Relaxed structures from a DFT study of SiC (P63mc); 4H polytype, in tension along [10-10]

They can include metastable forms, forms that only their symmetry keeps from distorting, and reference structures, such as a clean host or a free molecule. Many lattices were held, and may come from another functional.

The crystal (SiC), relaxed in r2SCAN with its tensile strain held at 1% and its other strains free:
{"group": "Cmc2_1", "cell": {"a": 3.071, "b": 5.382, "c": 10.066}, "sites": [["C", "4a", 0, 0, 0.8126], ["C", "4a", 0, 0.3315, 0.5619], ["Si", "4a", 0, 0.0008, 0.0003], ["Si", "4a", 0, 0.3324, 0.7502]]}

The crystal (SiC), relaxed in r2SCAN with its tensile strain held at 2.5% and its other strains free:
{"group": "Cmc2_1", "cell": {"a": 3.064, "b": 5.462, "c": 10.056}, "sites": [["C", "4a", 0, 0, 0.8125], ["C", "4a", 0, 0.3292, 0.5618], ["Si", "4a", 0, 0.0019, 0.0004], ["Si", "4a", 0, 0.3313, 0.7503]]}

The crystal (SiC), relaxed in r2SCAN with its tensile strain held at 5% and its other strains free:
{"group": "Cmc2_1", "cell": {"a": 3.053, "b": 5.595, "c": 10.033}, "sites": [["C", "4a", 0, 0, 0.3123], ["C", "4a", 0, 0.326, 0.5615], ["Si", "4a", 0, 0.0037, 0.0006], ["Si", "4a", 0, 0.3298, 0.7506]]}

The crystal (SiC), relaxed in r2SCAN with its tensile strain held at 7.5% and its other strains free:
{"group": "Cmc2_1", "cell": {"a": 3.046, "b": 5.728, "c": 10.016}, "sites": [["C", "4a", 0, 0, 0.3122], ["C", "4a", 0, 0.3238, 0.5612], ["Si", "4a", 0, 0.0053, 0.0009], ["Si", "4a", 0, 0.3294, 0.7506]]}

The crystal (SiC), relaxed in r2SCAN with its tensile strain held at 10% and its other strains free:
{"group": "Cmc2_1", "cell": {"a": 3.04, "b": 5.861, "c": 9.998}, "sites": [["C", "4a", 0, 0.0009, 0.3122], ["C", "4a", 0, 0.3227, 0.5611], ["Si", "4a", 0, 0.0068, 0.0009], ["Si", "4a", 0, 0.3291, 0.7508]]}

The crystal (SiC), relaxed in r2SCAN with its tensile strain held at 12.5% and its other strains free:
{"group": "Cmc2_1", "cell": {"a": 3.038, "b": 5.995, "c": 9.981}, "sites": [["C", "4a", 0, 0.0011, 0.3121], ["C", "4a", 0, 0.3229, 0.5611], ["Si", "4a", 0, 0.0084, 0.0009], ["Si", "4a", 0, 0.3309, 0.7509]]}

The crystal (SiC), relaxed in r2SCAN with its tensile strain held at 15% and its other strains free:
{"group": "Cmc2_1", "cell": {"a": 3.036, "b": 6.128, "c": 9.967}, "sites": [["C", "4a", 0, 0.002, 0.3123], ["C", "4a", 0, 0.324, 0.5611], ["Si", "4a", 0, 0.0102, 0.0008], ["Si", "4a", 0, 0.3332, 0.7508]]}

The crystal (SiC), relaxed in r2SCAN with its tensile strain held at 20% and its other strains free:
{"group": "Cmc2_1", "cell": {"a": 3.038, "b": 6.394, "c": 9.972}, "sites": [["C", "4a", 0, 0.0054, 0.3134], ["C", "4a", 0, 0.3334, 0.5618], ["Si", "4a", 0, 0.0159, 0.9999], ["Si", "4a", 0, 0.345, 0.75]]}

The crystal (SiC), relaxed in r2SCAN with its tensile strain held at 18.75% and its other strains free:
{"group": "Cmc2_1", "cell": {"a": 3.037, "b": 6.328, "c": 9.966}, "sites": [["C", "4a", 0, 0.0042, 0.313], ["C", "4a", 0, 0.33, 0.5615], ["Si", "4a", 0, 0.0138, 0.0003], ["Si", "4a", 0, 0.3408, 0.7503]]}

The crystal (SiC), relaxed in r2SCAN with its tensile strain held at 17.5% and its other strains free:
{"group": "Cmc2_1", "cell": {"a": 3.036, "b": 6.261, "c": 9.966}, "sites": [["C", "4a", 0, 0.0032, 0.3127], ["C", "4a", 0, 0.3274, 0.5613], ["Si", "4a", 0, 0.0128, 0.0005], ["Si", "4a", 0, 0.3379, 0.7505]]}

The crystal (SiC), relaxed in PBEsol with its tensile strain held at 1% and its other strains free:
{"group": "Cmc2_1", "cell": {"a": 3.073, "b": 5.387, "c": 10.074}, "sites": [["C", "4a", 0, 0, 0.3126], ["C", "4a", 0, 0.3312, 0.5619], ["Si", "4a", 0, 0.001, 0.0003], ["Si", "4a", 0, 0.3323, 0.7502]]}

The crystal (SiC), relaxed in PBEsol with its tensile strain held at 2.5% and its other strains free:
{"group": "Cmc2_1", "cell": {"a": 3.065, "b": 5.467, "c": 10.061}, "sites": [["C", "4a", 0, 0, 0.8124], ["C", "4a", 0, 0.3288, 0.5617], ["Si", "4a", 0, 0.0021, 0.0005], ["Si", "4a", 0, 0.331, 0.7504]]}

The crystal (SiC), relaxed in PBEsol with its tensile strain held at 5% and its other strains free:
{"group": "Cmc2_1", "cell": {"a": 3.054, "b": 5.601, "c": 10.037}, "sites": [["C", "4a", 0, 0, 0.8122], ["C", "4a", 0, 0.3254, 0.5614], ["Si", "4a", 0, 0.0038, 0.0007], ["Si", "4a", 0, 0.3294, 0.7507]]}

The crystal (SiC), relaxed in PBEsol with its tensile strain held at 7.5% and its other strains free:
{"group": "Cmc2_1", "cell": {"a": 3.044, "b": 5.734, "c": 10.011}, "sites": [["C", "4a", 0, 0.0001, 0.312], ["C", "4a", 0, 0.3227, 0.5611], ["Si", "4a", 0, 0.0053, 0.0011], ["Si", "4a", 0, 0.3284, 0.7508]]}

The crystal (SiC), relaxed in PBEsol with its tensile strain held at 10% and its other strains free:
{"group": "Cmc2_1", "cell": {"a": 3.038, "b": 5.868, "c": 9.989}, "sites": [["C", "4a", 0, 0.0004, 0.3119], ["C", "4a", 0, 0.3212, 0.5609], ["Si", "4a", 0, 0.0069, 0.0012], ["Si", "4a", 0, 0.3282, 0.751]]}

The crystal (SiC), relaxed in PBEsol with its tensile strain held at 12.5% and its other strains free:
{"group": "Cmc2_1", "cell": {"a": 3.035, "b": 6.001, "c": 9.964}, "sites": [["C", "4a", 0, 0.0011, 0.3118], ["C", "4a", 0, 0.3206, 0.5607], ["Si", "4a", 0, 0.0083, 0.0013], ["Si", "4a", 0, 0.3285, 0.7512]]}

The crystal (SiC), relaxed in PBEsol with its tensile strain held at 15% and its other strains free:
{"group": "Cmc2_1", "cell": {"a": 3.032, "b": 6.134, "c": 9.95}, "sites": [["C", "4a", 0, 0.0019, 0.3119], ["C", "4a", 0, 0.3211, 0.5607], ["Si", "4a", 0, 0.0102, 0.0013], ["Si", "4a", 0, 0.3304, 0.7512]]}

The crystal (SiC), relaxed in PBEsol with its tensile strain held at 20% and its other strains free:
{"group": "Cmc2_1", "cell": {"a": 3.035, "b": 6.401, "c": 9.932}, "sites": [["C", "4a", 0, 0.0039, 0.3126], ["C", "4a", 0, 0.329, 0.561], ["Si", "4a", 0, 0.0142, 0.0007], ["Si", "4a", 0, 0.3405, 0.7507]]}

The crystal (SiC), relaxed in PBEsol with its tensile strain held at 22.5% and its other strains free:
{"group": "Cmc2_1", "cell": {"a": 3.04, "b": 6.534, "c": 9.959}, "sites": [["C", "4a", 0, 0.0073, 0.3138], ["C", "4a", 0, 0.3376, 0.5618], ["Si", "4a", 0, 0.0197, 0.9996], ["Si", "4a", 0, 0.3508, 0.7498]]}

The crystal (SiC), relaxed in PBEsol with its tensile strain held at 17.5% and its other strains free:
{"group": "Cmc2_1", "cell": {"a": 3.032, "b": 6.268, "c": 9.94}, "sites": [["C", "4a", 0, 0.0027, 0.3121], ["C", "4a", 0, 0.3237, 0.5608], ["Si", "4a", 0, 0.0124, 0.0011], ["Si", "4a", 0, 0.3344, 0.751]]}

The crystal (SiC), relaxed in RPBE with its tensile strain held at 1% and its other strains free:
{"group": "Cmc2_1", "cell": {"a": 3.102, "b": 5.436, "c": 10.166}, "sites": [["C", "4a", 0, 0, 0.8126], ["C", "4a", 0, 0.3313, 0.5619], ["Si", "4a", 0, 0.001, 0.0003], ["Si", "4a", 0, 0.3324, 0.7502]]}

The crystal (SiC), relaxed in RPBE with its tensile strain held at 2.5% and its other strains free:
{"group": "Cmc2_1", "cell": {"a": 3.094, "b": 5.517, "c": 10.154}, "sites": [["C", "4a", 0, 0.0001, 0.8125], ["C", "4a", 0, 0.3292, 0.5618], ["Si", "4a", 0, 0.002, 0.0004], ["Si", "4a", 0, 0.3313, 0.7503]]}

The crystal (SiC), relaxed in RPBE with its tensile strain held at 5% and its other strains free:
{"group": "Cmc2_1", "cell": {"a": 3.084, "b": 5.651, "c": 10.135}, "sites": [["C", "4a", 0, 0, 0.8123], ["C", "4a", 0, 0.3261, 0.5615], ["Si", "4a", 0, 0.0036, 0.0006], ["Si", "4a", 0, 0.33, 0.7506]]}

The crystal (SiC), relaxed in RPBE with its tensile strain held at 7.5% and its other strains free:
{"group": "Cmc2_1", "cell": {"a": 3.077, "b": 5.786, "c": 10.113}, "sites": [["C", "4a", 0, 0.0003, 0.3121], ["C", "4a", 0, 0.3241, 0.5614], ["Si", "4a", 0, 0.0051, 0.0007], ["Si", "4a", 0, 0.3293, 0.7508]]}

The crystal (SiC), relaxed in RPBE with its tensile strain held at 10% and its other strains free:
{"group": "Cmc2_1", "cell": {"a": 3.071, "b": 5.921, "c": 10.092}, "sites": [["C", "4a", 0, 0.0003, 0.312], ["C", "4a", 0, 0.3227, 0.5611], ["Si", "4a", 0, 0.0067, 0.001], ["Si", "4a", 0, 0.3296, 0.7509]]}

The crystal (SiC), relaxed in RPBE with its tensile strain held at 12.5% and its other strains free:
{"group": "Cmc2_1", "cell": {"a": 3.068, "b": 6.055, "c": 10.076}, "sites": [["C", "4a", 0, 0.1773, 0.0611], ["C", "4a", 0, 0.4994, 0.8121], ["Si", "4a", 0, 0.1687, 0.2509], ["Si", "4a", 0, 0.4916, 0.501]]}

The crystal (SiC), relaxed in RPBE with its tensile strain held at 15% and its other strains free:
{"group": "Cmc2_1", "cell": {"a": 3.067, "b": 6.19, "c": 10.064}, "sites": [["C", "4a", 0, 0.001, 0.3122], ["C", "4a", 0, 0.324, 0.5611], ["Si", "4a", 0, 0.0102, 0.0009], ["Si", "4a", 0, 0.3342, 0.7508]]}

The crystal (SiC), relaxed in RPBE with its tensile strain held at 20% and its other strains free:
{"group": "Cmc2_1", "cell": {"a": 3.07, "b": 6.459, "c": 10.071}, "sites": [["C", "4a", 0, 0.1656, 0.0618], ["C", "4a", 0, 0.4947, 0.8134], ["Si", "4a", 0, 0.1539, 0.2499], ["Si", "4a", 0, 0.4843, 0.4999]]}

The crystal (SiC), relaxed in RPBE with its tensile strain held at 18.75% and its other strains free:
{"group": "Cmc2_1", "cell": {"a": 3.069, "b": 6.392, "c": 10.064}, "sites": [["C", "4a", 0, 0.005, 0.313], ["C", "4a", 0, 0.3307, 0.5615], ["Si", "4a", 0, 0.014, 0.0003], ["Si", "4a", 0, 0.341, 0.7502]]}

The crystal (SiC), relaxed in RPBE with its tensile strain held at 17.5% and its other strains free:
{"group": "Cmc2_1", "cell": {"a": 3.067, "b": 6.324, "c": 10.062}, "sites": [["C", "4a", 0, 0.0029, 0.3126], ["C", "4a", 0, 0.3278, 0.5613], ["Si", "4a", 0, 0.0126, 0.0006], ["Si", "4a", 0, 0.3385, 0.7505]]}
